Relaxed point defects in SrHfO3 (Pm-3m)

Each is one defect in a periodic cell, named by the atoms that it adds and removes. Nearby atoms may have rearranged, and its site needn't be the most stable one. Unless it was free, the lattice is the bulk crystal's, which may come from another functional.

One O vacancy (Hf12O35Sr12), relaxed in r2SCAN:
59
Lattice="4.1181 8.2362 4.1181 4.1181 4.1181 -8.2362 -12.3544 0 12.3544" pbc="T T T"
O 2.189 4.12 -6.18
O 2.363 6.182 -4.106
O -1.918 4.113 -2.054
O 2.059 4.118 -2.059
Hf 2.068 6.185 -2.054
O 2.129 8.247 -2.045
Hf 6.187 10.291 -2.032
O 4.131 10.39 -1.796
O -2.018 2.053 0.002
Sr -0.002 4.12 0.005
O 1.755 6.176 -0.016
Sr 4.118 8.236 0
Sr 0.007 8.233 0.053
O 4.125 10.311 1.726
O -1.925 4.118 2.048
Hf 2.049 6.181 2.032
O 2.201 8.242 2.044
Hf 2.076 10.294 2.033
Hf -1.975 2.059 2.077
O 1.929 4.116 2.062
Hf -2.052 6.181 2.082
O -0.005 6.411 2.092
O -4.068 2.077 2.311
O -4.113 6.083 2.337
Sr -4.13 0.014 4.133
Sr -4.118 4.118 4.118
Sr 0 4.14 4.114
O -1.835 6.177 4.142
O 2.059 6.177 4.118
Sr -4.106 8.222 4.103
Sr -0.012 8.218 4.094
O -1.772 10.288 4.135
O -4.123 2.153 5.899
O -4.168 6.16 5.925
Hf -6.184 2.055 6.154
O -6.311 4.118 6.188
Hf -6.261 6.177 6.16
Hf -2.073 6.183 6.186
O -2.059 8.236 6.177
Hf -2.045 10.29 6.168
O -6.177 2.059 8.236
Sr -8.234 4.116 8.231
O -6.218 6.183 8.234
O -2.346 6.185 8.219
O -2.283 10.296 8.213
Sr -4.118 12.332 8.24
O -9.991 2.06 8.253
Sr -4.106 8.254 8.26
Hf -10.304 2.051 10.29
O -6.319 4.123 10.29
Hf -6.194 6.178 10.322
O -4.118 6.177 10.295
O -6.319 8.23 10.311
O -4.113 10.062 10.263
O -8.243 6.161 10.628
O -10.599 2.054 12.342
Sr -4.125 8.239 12.302
O -8.249 6.082 14.15
O -6.247 8.225 14.399
